Relaxed structures: Pnma K2SO4(100) on R-3m Bi2Se3(0001)

2 cells of K2SO4(100) on 7 of Bi2Se3(0001), with [010] along [41-50]; the film is strained by −3.3% and −4.2% in the plane and +3.8% along its normal. The learned potential PET-MAD placed the film on the substrate, for up to three pairs of terminations. DFT then relaxed up to 6 Å on each side of the interface, with the rest of the substrate held and the rest of the film rigid, and the same atoms of each slab alone.

The interface (42 Bi, 40 K, 80 O, 20 S and 63 Se atoms), relaxed in r2SCAN+rVV10:
245
Lattice="-2.0738 10.7757 0 -8.2951 -7.1838 0 0 0 64" pbc="T T F"
Se -8.287 -7.177 7.739
Se -6.213 -3.585 7.739
Se -8.287 0.007 7.739
Se -4.139 0.007 7.739
Se -6.213 3.599 7.739
Se -2.066 3.599 7.739
Se -4.139 7.191 7.739
Bi -8.289 -2.388 9.278
Bi -4.141 -2.388 9.278
Bi -6.215 1.204 9.278
Bi -2.067 1.204 9.278
Bi -8.289 4.795 9.278
Bi -4.141 4.795 9.278
Bi -2.067 8.387 9.278
Se -8.29 -4.786 11.214
Se -6.216 -1.194 11.214
Se -2.069 -1.194 11.214
Se -8.29 2.398 11.214
Se -4.143 2.398 11.214
Se -6.216 5.99 11.214
Se -2.069 5.99 11.214
Bi -6.221 -3.592 13.133
Bi -8.295 0 13.133
Bi -4.148 0 13.133
Bi 0 0 13.133
Bi -6.221 3.592 13.133
Bi -2.074 3.592 13.133
Bi -4.148 7.184 13.133
Se -8.295 -2.395 14.692
Se -4.148 -2.395 14.692
Se -6.221 1.197 14.692
Se -2.074 1.197 14.692
Se -8.295 4.789 14.692
Se -4.148 4.789 14.692
Se -2.074 8.381 14.692
Se -8.295 -4.789 17.439
Se -6.221 -1.197 17.439
Se -2.074 -1.197 17.439
Se -8.295 2.395 17.439
Se -4.148 2.395 17.439
Se -6.221 5.986 17.439
Se -2.074 5.986 17.439
Bi -6.221 -3.592 18.997
Bi -8.295 0 18.997
Bi -4.148 0 18.997
Bi 0 0 18.997
Bi -6.221 3.592 18.997
Bi -2.074 3.592 18.997
Bi -4.148 7.184 18.997
Se -8.295 -2.395 20.933
Se -4.148 -2.395 20.933
Se -6.221 1.197 20.933
Se -2.074 1.197 20.933
Se -8.295 4.789 20.933
Se -4.148 4.789 20.933
Se -2.074 8.381 20.933
Bi -8.295 -4.789 22.868
Bi -6.221 -1.197 22.868
Bi -2.074 -1.197 22.868
Bi -8.295 2.395 22.868
Bi -4.148 2.395 22.868
Bi -6.221 5.986 22.868
Bi -2.074 5.986 22.868
Se -6.221 -3.592 24.427
Se -8.295 0 24.427
Se -4.148 0 24.427
Se 0 0 24.427
Se -6.221 3.592 24.427
Se -2.074 3.592 24.427
Se -4.148 7.184 24.427
Se -8.295 -2.395 27.174
Se -4.148 -2.395 27.174
Se -6.221 1.197 27.174
Se -2.074 1.197 27.174
Se -8.295 4.789 27.174
Se -4.148 4.789 27.174
Se -2.074 8.381 27.174
Bi -8.295 -4.789 28.733
Bi -6.221 -1.197 28.733
Bi -2.074 -1.197 28.733
Bi -8.295 2.395 28.733
Bi -4.148 2.395 28.733
Bi -6.221 5.986 28.733
Bi -2.074 5.986 28.733
Se -6.214 -3.597 30.672
Se -8.294 0.012 30.665
Se -4.151 0.001 30.671
Se -0.001 -0.001 30.667
Se -6.214 3.592 30.676
Se -2.085 3.587 30.66
Se -4.142 7.177 30.673
Bi -8.291 -2.365 32.554
Bi -4.114 -2.434 32.617
Bi -6.192 1.193 32.619
Bi -2.098 1.188 32.614
Bi -8.287 4.803 32.579
Bi -4.165 4.764 32.633
Bi -2.085 8.394 32.625
Se -8.306 -4.759 34.106
Se -6.206 -1.222 34.117
Se -2.07 -1.196 34.188
Se -8.292 2.387 34.159
Se -4.147 2.382 34.197
Se -6.228 5.977 34.181
Se -2.071 5.988 34.152
K -8.102 -0.677 36.807
K -9.069 4.599 36.822
O -5.493 -0.182 37.293
O -6.493 5.103 37.321
O -9.174 -2.593 38.073
O -0.543 2.186 38.129
O -1.932 9.976 38.135
K -2.662 0.306 38.192
K -3.691 5.685 38.206
O -1.611 7.572 38.194
O -2.776 3.1 38.322
O -3.838 8.496 38.363
S -1.354 3.312 38.659
S -2.421 8.702 38.718
S -5.601 -0.238 38.769
S -6.622 5.123 38.797
O -7.02 -0.514 39.149
O -8.046 4.867 39.17
O -4.751 -1.315 39.316
O -6.224 6.437 39.336
O -5.198 1.05 39.367
O -5.783 4.071 39.403
K -6.622 -3.243 39.604
K -7.668 2.14 39.63
O -1.174 3.372 40.138
O -2.251 8.761 40.197
K -8.141 -6.351 40.544
K -9.173 -0.977 40.545
K -3.919 2.855 40.766
K -4.99 8.248 40.773
O -2.471 0.347 41.07
O -3.506 5.734 41.07
K -5.421 -0.228 42
K -6.457 5.156 42.017
O -6.97 -4.552 42.208
O -7.411 -2.175 42.197
O -8.004 0.835 42.208
O -8.444 3.212 42.197
O -5.141 -2.981 42.296
O -6.174 2.404 42.3
S -2.384 0.354 42.55
S -3.421 5.742 42.55
S -6.532 -3.239 42.741
S -7.566 2.148 42.742
O -0.979 0.551 42.992
O -2.015 5.939 42.992
O -2.879 -0.939 43.075
O -3.21 1.463 43.084
O -3.916 4.448 43.075
O -4.247 6.851 43.084
K -1.269 3.352 43.278
K -2.306 8.739 43.278
O -6.621 -3.248 44.218
O -7.658 2.14 44.218
K -8.122 -0.75 44.445
K -9.159 4.638 44.445
K -3.949 -2.74 44.677
K -4.986 2.648 44.677
O -5.449 -0.24 44.905
O -6.486 5.148 44.905
K -2.508 0.344 45.841
K -3.545 5.732 45.841
O -0.569 2.234 46.034
O -0.906 4.636 46.042
O -1.606 7.622 46.034
O -1.943 10.024 46.042
O -2.801 3.142 46.134
O -3.838 8.53 46.134
S -5.545 -0.251 46.38
S -6.581 5.137 46.38
S -1.397 3.342 46.569
S -2.434 8.73 46.569
O -6.948 -0.449 46.818
O -7.985 4.939 46.818
O -4.716 -1.359 46.914
O -5.052 1.042 46.907
O -5.753 4.029 46.914
O -6.089 6.43 46.907
K -6.658 -3.247 47.112
K -7.695 2.141 47.112
O -1.299 3.353 48.044
O -2.336 8.741 48.044
K -8.1 -6.329 48.271
K -9.136 -0.941 48.271
K -3.974 2.84 48.508
K -5.011 8.228 48.508
O -2.474 0.344 48.733
O -3.511 5.731 48.733
K -5.419 -0.24 49.669
K -6.456 5.148 49.669
O -7.026 -4.53 49.874
O -7.358 -2.128 49.867
O -8.063 0.857 49.874
O -8.395 3.259 49.867
O -5.127 -3.04 49.957
O -6.164 2.348 49.957
S -2.382 0.354 50.208
S -3.418 5.742 50.208
S -6.531 -3.237 50.4
S -7.568 2.151 50.4
O -2.821 -0.959 50.743
O -0.992 0.611 50.654
O -3.858 4.429 50.743
O -2.029 5.999 50.654
O -3.261 1.417 50.754
O -4.298 6.805 50.754
K -1.267 3.364 50.945
K -2.304 8.752 50.945
O -6.619 -3.246 51.879
O -7.656 2.141 51.879
K -8.083 -0.735 52.196
K -9.12 4.653 52.196
K -3.997 -2.764 52.416
K -5.034 2.623 52.416
O -5.33 -0.224 52.819
O -6.367 5.164 52.819
K -2.496 0.343 53.323
K -3.533 5.731 53.323
O -0.63 2.276 53.581
O -1.077 4.639 53.616
O -1.667 7.664 53.581
O -2.113 10.027 53.616
O -2.895 3.068 53.837
O -3.932 8.456 53.837
S -1.467 3.333 54.185
S -2.504 8.721 54.185
S -5.511 -0.273 54.297
S -6.547 5.115 54.297
O -6.929 -0.486 54.638
O -7.966 4.902 54.638
K -6.84 -3.29 54.762
O -4.695 -1.392 54.837
K -7.877 2.098 54.762
O -5.732 3.996 54.837
O -5.037 1.012 54.873
O -6.074 6.399 54.873
O -1.319 3.339 55.659
O -2.355 8.727 55.659
K -3.896 2.869 56.219
K -4.933 8.257 56.219

The strained slab of Pnma K2SO4(100) alone (40 K, 80 O and 20 S atoms), relaxed in r2SCAN+rVV10:
140
Lattice="-2.0738 10.7757 0 -8.2951 -7.1838 0 0 0 33.6" pbc="T T F"
K -8.093 -0.762 7.075
K -9.133 4.633 7.076
O -5.537 -0.237 7.63
O -6.575 5.152 7.628
O -8.709 -3.059 8.062
O -9.755 2.337 8.067
K -2.836 0.241 8.367
K -3.874 5.635 8.364
O -0.756 1.776 8.503
O -2.666 3.257 8.469
O -1.787 7.168 8.5
O -3.705 8.637 8.472
S -1.236 3.15 8.822
S -2.275 8.539 8.824
S -5.658 -0.233 9.102
S -6.695 5.156 9.101
O -7.081 -0.484 9.477
O -8.117 4.905 9.477
O -4.811 -1.29 9.696
O -5.239 1.073 9.654
O -5.848 4.098 9.694
O -6.275 6.461 9.653
K -6.621 -3.213 9.964
K -7.66 2.175 9.962
O -1.058 3.39 10.284
O -2.098 8.774 10.286
K -8.15 -6.39 10.882
K -9.187 -1.002 10.882
K -3.881 2.884 10.996
K -4.919 8.271 10.998
O -2.471 0.347 11.398
O -3.507 5.734 11.398
K -5.419 -0.225 12.333
K -6.456 5.162 12.332
O -6.972 -4.553 12.538
O -7.413 -2.178 12.528
O -8.008 0.835 12.538
O -8.45 3.21 12.528
O -5.14 -2.981 12.622
O -6.177 2.406 12.622
S -2.385 0.353 12.878
S -3.422 5.741 12.878
S -6.53 -3.24 13.069
S -7.567 2.148 13.069
O -0.977 0.551 13.32
O -2.014 5.938 13.32
O -2.878 -0.94 13.404
O -3.209 1.462 13.412
O -3.915 4.448 13.404
O -4.246 6.85 13.412
K -1.268 3.351 13.606
K -2.305 8.739 13.606
O -6.62 -3.249 14.546
O -7.657 2.139 14.546
K -8.121 -0.751 14.774
K -9.158 4.637 14.774
K -3.948 -2.74 15.006
K -4.985 2.648 15.006
O -5.448 -0.24 15.233
O -6.485 5.148 15.233
K -2.507 0.344 16.17
K -3.544 5.731 16.17
O -0.568 2.234 16.362
O -0.905 4.636 16.37
O -1.605 7.621 16.362
O -1.942 10.024 16.37
O -2.8 3.142 16.463
O -3.837 8.53 16.463
S -5.543 -0.252 16.708
S -6.58 5.136 16.708
S -1.396 3.341 16.898
S -2.433 8.729 16.898
O -6.947 -0.449 17.146
O -7.984 4.938 17.146
O -4.715 -1.36 17.242
O -5.051 1.042 17.236
O -5.752 4.028 17.242
O -6.088 6.43 17.236
K -6.657 -3.248 17.44
K -7.694 2.14 17.44
O -1.297 3.352 18.372
O -2.334 8.74 18.372
K -8.098 -6.329 18.599
K -9.135 -0.941 18.599
K -3.973 2.839 18.836
K -5.01 8.227 18.836
O -2.473 0.343 19.061
O -3.51 5.731 19.061
K -5.418 -0.24 19.998
K -6.455 5.147 19.998
O -7.025 -4.531 20.202
O -7.357 -2.129 20.195
O -8.062 0.857 20.202
O -8.394 3.259 20.195
O -5.125 -3.04 20.286
O -6.162 2.348 20.286
S -2.38 0.353 20.536
S -3.417 5.741 20.536
S -6.53 -3.238 20.728
S -7.566 2.15 20.728
O -0.99 0.61 20.982
O -2.027 5.998 20.982
O -2.82 -0.959 21.072
O -3.26 1.416 21.082
O -3.856 4.428 21.072
O -4.297 6.804 21.082
K -1.266 3.364 21.273
K -2.303 8.752 21.273
O -6.618 -3.247 22.208
O -7.655 2.141 22.208
K -8.082 -0.735 22.524
K -9.119 4.652 22.524
K -3.996 -2.765 22.744
K -5.033 2.623 22.744
O -5.329 -0.224 23.147
O -6.366 5.163 23.147
K -2.495 0.343 23.652
K -3.531 5.731 23.652
O -0.629 2.276 23.909
O -1.075 4.638 23.944
O -1.666 7.663 23.909
O -2.112 10.026 23.944
O -2.894 3.068 24.166
O -3.931 8.456 24.166
S -1.466 3.333 24.514
S -2.503 8.72 24.514
S -5.509 -0.273 24.626
S -6.546 5.115 24.626
O -6.928 -0.487 24.966
O -7.965 4.901 24.966
K -6.839 -3.291 25.09
K -7.876 2.097 25.09
O -4.694 -1.392 25.166
O -5.036 1.011 25.201
O -5.73 3.996 25.166
O -6.073 6.399 25.201
O -1.317 3.339 25.987
O -2.354 8.727 25.987
K -3.895 2.868 26.548
K -4.931 8.256 26.548

The interface (42 Bi, 40 K, 80 O, 20 S and 63 Se atoms), relaxed in r2SCAN+rVV10:
245
Lattice="-2.0738 10.7757 0 -8.2951 -7.1838 0 0 0 61.44" pbc="T T F"
Se -8.287 -7.177 6.872
Se -6.213 -3.585 6.872
Se -8.287 0.007 6.872
Se -4.139 0.007 6.872
Se -6.213 3.599 6.872
Se -2.066 3.599 6.872
Se -4.139 7.191 6.872
Bi -8.289 -2.388 8.41
Bi -4.141 -2.388 8.41
Bi -6.215 1.204 8.41
Bi -2.067 1.204 8.41
Bi -8.289 4.795 8.41
Bi -4.141 4.795 8.41
Bi -2.067 8.387 8.41
Se -8.29 -4.786 10.347
Se -6.216 -1.194 10.347
Se -2.069 -1.194 10.347
Se -8.29 2.398 10.347
Se -4.143 2.398 10.347
Se -6.216 5.99 10.347
Se -2.069 5.99 10.347
Bi -6.221 -3.592 12.266
Bi -8.295 0 12.266
Bi -4.148 0 12.266
Bi 0 0 12.266
Bi -6.221 3.592 12.266
Bi -2.074 3.592 12.266
Bi -4.148 7.184 12.266
Se -8.295 -2.395 13.825
Se -4.148 -2.395 13.825
Se -6.221 1.197 13.825
Se -2.074 1.197 13.825
Se -8.295 4.789 13.825
Se -4.148 4.789 13.825
Se -2.074 8.381 13.825
Se -8.295 -4.789 16.571
Se -6.221 -1.197 16.571
Se -2.074 -1.197 16.571
Se -8.295 2.395 16.571
Se -4.148 2.395 16.571
Se -6.221 5.986 16.571
Se -2.074 5.986 16.571
Bi -6.221 -3.592 18.13
Bi -8.295 0 18.13
Bi -4.148 0 18.13
Bi 0 0 18.13
Bi -6.221 3.592 18.13
Bi -2.074 3.592 18.13
Bi -4.148 7.184 18.13
Se -8.295 -2.395 20.066
Se -4.148 -2.395 20.066
Se -6.221 1.197 20.066
Se -2.074 1.197 20.066
Se -8.295 4.789 20.066
Se -4.148 4.789 20.066
Se -2.074 8.381 20.066
Bi -8.295 -4.789 22.001
Bi -6.221 -1.197 22.001
Bi -2.074 -1.197 22.001
Bi -8.295 2.395 22.001
Bi -4.148 2.395 22.001
Bi -6.221 5.986 22.001
Bi -2.074 5.986 22.001
Se -6.221 -3.592 23.56
Se -8.295 0 23.56
Se -4.148 0 23.56
Se 0 0 23.56
Se -6.221 3.592 23.56
Se -2.074 3.592 23.56
Se -4.148 7.184 23.56
Se -8.295 -2.395 26.306
Se -4.148 -2.395 26.306
Se -6.221 1.197 26.306
Se -2.074 1.197 26.306
Se -8.295 4.789 26.306
Se -4.148 4.789 26.306
Se -2.074 8.381 26.306
Bi -8.295 -4.789 27.865
Bi -6.221 -1.197 27.865
Bi -2.074 -1.197 27.865
Bi -8.295 2.395 27.865
Bi -4.148 2.395 27.865
Bi -6.221 5.986 27.865
Bi -2.074 5.986 27.865
Se -6.23 -3.585 29.828
Se -8.302 -0.013 29.809
Se -4.153 -0.005 29.791
Se -10.352 3.569 29.786
Se -6.233 3.591 29.799
Se -2.054 3.607 29.801
Se -4.148 7.195 29.801
Bi -6.247 1.18 31.738
Bi -2.055 1.21 31.689
Bi -4.146 4.819 31.664
Bi -8.28 -2.42 31.794
Bi -4.168 -2.365 31.756
Bi -8.334 4.748 31.755
Bi -2.039 8.383 31.758
Se -4.126 2.396 33.187
Se -6.248 5.977 33.224
Se -8.316 -4.809 33.327
Se -6.211 -1.187 33.338
Se -2.052 -1.175 33.275
Se -8.289 2.381 33.337
Se -2.101 5.98 33.305
O -3.585 -2.209 36.044
K -3.589 0.59 35.95
K -4.553 5.997 35.996
O -4.605 3.241 36.09
O -7.8 -4.552 37.014
O -8.366 -1.552 37.032
O -8.824 0.837 37.026
O -9.416 3.835 36.998
K -2.995 9.102 37.041
O -1.334 1.042 37.133
K -1.955 3.716 37.06
O -2.353 6.434 37.181
S -8.204 -5.871 37.524
S -4.041 -2.285 37.461
S -5.073 3.123 37.499
O -5.48 -2.556 37.565
S -9.222 -0.477 37.557
O -6.511 2.839 37.579
O -3.733 -0.985 38.12
O -4.313 2.02 38.148
O -5.354 7.406 38.139
O -4.779 4.405 38.193
K -6.296 0.082 38.271
K -7.346 5.469 38.251
O -8.102 -5.861 39.019
O -9.11 -0.452 39.049
K -7.585 -2.966 39.241
K -8.627 2.432 39.239
K -2.428 0.827 39.584
K -3.461 6.225 39.601
O -1.961 3.72 39.799
O -3 9.107 39.798
K -3.862 -2.242 40.758
K -4.899 3.147 40.778
O -5.844 -4.184 40.915
O -6.438 -1.174 40.926
O -6.878 1.204 40.915
O -7.475 4.216 40.925
O -4.61 0.394 41.044
O -5.648 5.787 41.046
S -1.866 3.73 41.276
S -2.903 9.117 41.276
S -6.005 0.138 41.466
S -7.043 5.528 41.466
O -8.758 -3.257 41.719
O -9.795 2.131 41.719
O -1.658 -0.55 41.811
O -2.364 2.436 41.802
O -2.695 4.838 41.811
O -3.401 7.824 41.802
K -8.012 -5.845 42.005
K -9.049 -0.457 42.005
O -6.106 0.127 42.944
O -7.143 5.515 42.944
K -6.57 -2.763 43.172
K -7.607 2.625 43.172
K -3.434 0.636 43.404
K -4.471 6.024 43.404
O -3.897 -2.252 43.632
O -4.934 3.136 43.632
K -1.993 3.72 44.568
K -3.03 9.107 44.568
O -7.649 -4.56 44.769
O -8.349 -1.574 44.76
O -8.686 0.828 44.769
O -9.386 3.814 44.76
O -1.249 1.13 44.861
O -2.286 6.518 44.861
S -3.992 -2.264 45.106
S -5.029 3.124 45.106
S -8.14 -5.854 45.296
S -9.177 -0.466 45.296
O -5.396 -2.461 45.544
O -6.433 2.927 45.544
O -3.5 -0.97 45.634
O -4.2 2.016 45.641
O -4.537 4.418 45.634
O -5.237 7.404 45.641
K -6.143 0.128 45.838
K -7.18 5.516 45.838
O -8.041 -5.843 46.771
O -9.078 -0.455 46.771
K -7.584 -2.953 46.998
K -8.621 2.435 46.998
K -2.422 0.828 47.234
K -3.459 6.215 47.234
O -1.959 3.719 47.459
O -2.996 9.107 47.459
K -3.867 -2.252 48.396
K -4.904 3.136 48.396
O -5.806 -4.141 48.594
O -6.511 -1.155 48.6
O -6.843 1.247 48.594
O -7.548 4.233 48.6
O -4.611 0.336 48.684
O -5.648 5.724 48.684
S -1.866 3.729 48.935
S -2.903 9.117 48.935
S -6.013 0.139 49.126
S -7.05 5.526 49.126
O -8.768 -3.199 49.368
O -9.805 2.189 49.368
O -1.702 -0.593 49.487
O -2.298 2.417 49.476
O -2.739 4.795 49.487
O -3.335 7.805 49.476
K -8.004 -5.832 49.667
K -9.041 -0.444 49.667
O -6.116 0.125 50.602
O -7.153 5.513 50.602
K -6.589 -2.763 50.821
K -7.626 2.625 50.821
K -3.432 0.634 51.159
K -4.469 6.022 51.159
O -3.981 -2.272 51.348
O -5.018 3.115 51.348
K -2.154 3.673 52.166
K -3.191 9.061 52.166
O -7.863 -4.572 52.34
O -8.443 -1.566 52.333
O -8.899 0.816 52.34
O -9.48 3.822 52.333
S -4.056 -2.281 52.844
S -5.092 3.107 52.844
O -1.314 1.042 52.901
O -2.351 6.43 52.901
S -8.172 -5.867 53.004
S -9.209 -0.479 53.004
O -5.473 -2.551 53.263
O -3.644 -0.962 53.346
K -6.106 0.122 53.289
O -6.51 2.837 53.263
O -4.681 4.426 53.346
K -7.143 5.51 53.289
O -4.221 2.041 53.357
O -5.258 7.429 53.357
O -7.713 -5.784 54.422
O -8.75 -0.396 54.422
K -7.707 -2.984 54.539
K -8.744 2.403 54.539

The strained slab of Pnma K2SO4(100) alone (40 K, 80 O and 20 S atoms), relaxed in r2SCAN+rVV10:
140
Lattice="-2.0738 10.7757 0 -8.2951 -7.1838 0 0 0 32" pbc="T T F"
K -3.545 0.613 6.674
K -4.581 6.001 6.674
O -3.547 -2.183 6.787
O -4.585 3.205 6.787
O -7.788 -4.554 7.87
O -8.367 -1.554 7.87
O -8.824 0.833 7.867
K -1.947 3.715 7.91
O -9.403 3.835 7.871
K -2.984 9.102 7.909
O -1.323 1.041 7.952
O -2.36 6.429 7.951
S -4.016 -2.271 8.2
S -5.053 3.117 8.201
O -5.454 -2.546 8.297
O -6.491 2.841 8.299
S -8.202 -5.871 8.377
S -9.239 -0.483 8.375
O -3.712 -0.975 8.868
O -4.292 2.025 8.87
O -4.749 4.413 8.868
O -5.33 7.412 8.87
K -6.291 0.083 9.035
K -7.329 5.471 9.034
O -8.133 -5.856 9.871
O -9.168 -0.467 9.87
K -7.574 -2.96 10.052
K -8.61 2.427 10.051
K -2.445 0.827 10.382
K -3.481 6.216 10.382
O -1.968 3.719 10.595
O -3.005 9.107 10.595
K -3.858 -2.242 11.532
K -4.896 3.146 11.531
O -5.839 -4.183 11.707
O -6.436 -1.173 11.718
O -6.876 1.205 11.707
O -7.473 4.215 11.718
O -4.61 0.395 11.838
O -5.647 5.783 11.838
S -1.87 3.729 12.073
S -2.907 9.117 12.073
S -6.005 0.139 12.261
S -7.042 5.527 12.261
O -8.761 -3.258 12.514
O -9.798 2.13 12.514
O -1.661 -0.55 12.605
O -2.367 2.436 12.597
O -2.698 4.838 12.605
O -3.404 7.824 12.597
K -8.015 -5.845 12.8
K -9.052 -0.457 12.8
O -6.109 0.127 13.739
O -7.146 5.515 13.739
K -6.573 -2.763 13.967
K -7.61 2.625 13.967
K -3.437 0.636 14.199
K -4.474 6.023 14.199
O -3.9 -2.252 14.427
O -4.937 3.135 14.427
K -1.996 3.719 15.363
K -3.033 9.107 15.363
O -7.652 -4.56 15.563
O -8.352 -1.575 15.555
O -8.689 0.828 15.563
O -9.389 3.813 15.555
O -1.252 1.13 15.656
O -2.289 6.518 15.656
S -3.995 -2.264 15.901
S -5.032 3.124 15.901
S -8.143 -5.855 16.091
S -9.18 -0.467 16.091
O -5.399 -2.462 16.339
O -6.436 2.926 16.339
O -3.503 -0.97 16.429
O -4.204 2.016 16.436
O -4.54 4.417 16.429
O -5.24 7.404 16.436
K -6.146 0.128 16.633
K -7.183 5.516 16.633
O -8.044 -5.844 17.565
O -9.081 -0.456 17.565
K -7.587 -2.954 17.792
K -8.624 2.434 17.792
K -2.425 0.827 18.029
K -3.462 6.215 18.029
O -1.962 3.719 18.254
O -2.999 9.107 18.254
K -3.87 -2.253 19.191
K -4.907 3.135 19.191
O -5.809 -4.141 19.389
O -6.514 -1.155 19.395
O -6.846 1.247 19.389
O -7.55 4.232 19.395
O -4.614 0.336 19.479
O -5.651 5.723 19.479
S -1.869 3.729 19.73
S -2.906 9.117 19.73
S -6.016 0.138 19.921
S -7.053 5.526 19.921
O -8.771 -3.199 20.163
O -9.808 2.189 20.163
O -1.705 -0.593 20.281
O -2.301 2.417 20.271
O -2.742 4.794 20.281
O -3.338 7.804 20.271
K -8.007 -5.833 20.462
K -9.044 -0.445 20.462
O -6.119 0.125 21.397
O -7.156 5.513 21.397
K -6.592 -2.763 21.616
K -7.629 2.625 21.616
K -3.435 0.634 21.953
K -4.472 6.022 21.953
O -3.984 -2.273 22.143
O -5.021 3.115 22.143
K -2.157 3.672 22.961
K -3.193 9.06 22.961
O -7.866 -4.572 23.134
O -8.446 -1.566 23.128
O -8.902 0.816 23.134
O -9.483 3.822 23.128
S -4.059 -2.281 23.639
S -5.095 3.107 23.639
O -1.317 1.042 23.696
O -2.354 6.43 23.696
S -8.175 -5.868 23.799
S -9.212 -0.48 23.799
O -5.476 -2.552 24.058
O -3.647 -0.963 24.14
K -6.109 0.122 24.083
O -6.513 2.836 24.058
O -4.684 4.425 24.14
K -7.146 5.509 24.083
O -4.224 2.041 24.152
O -5.261 7.428 24.152
O -7.716 -5.784 25.216
O -8.753 -0.396 25.216
K -7.71 -2.985 25.334
K -8.747 2.403 25.334
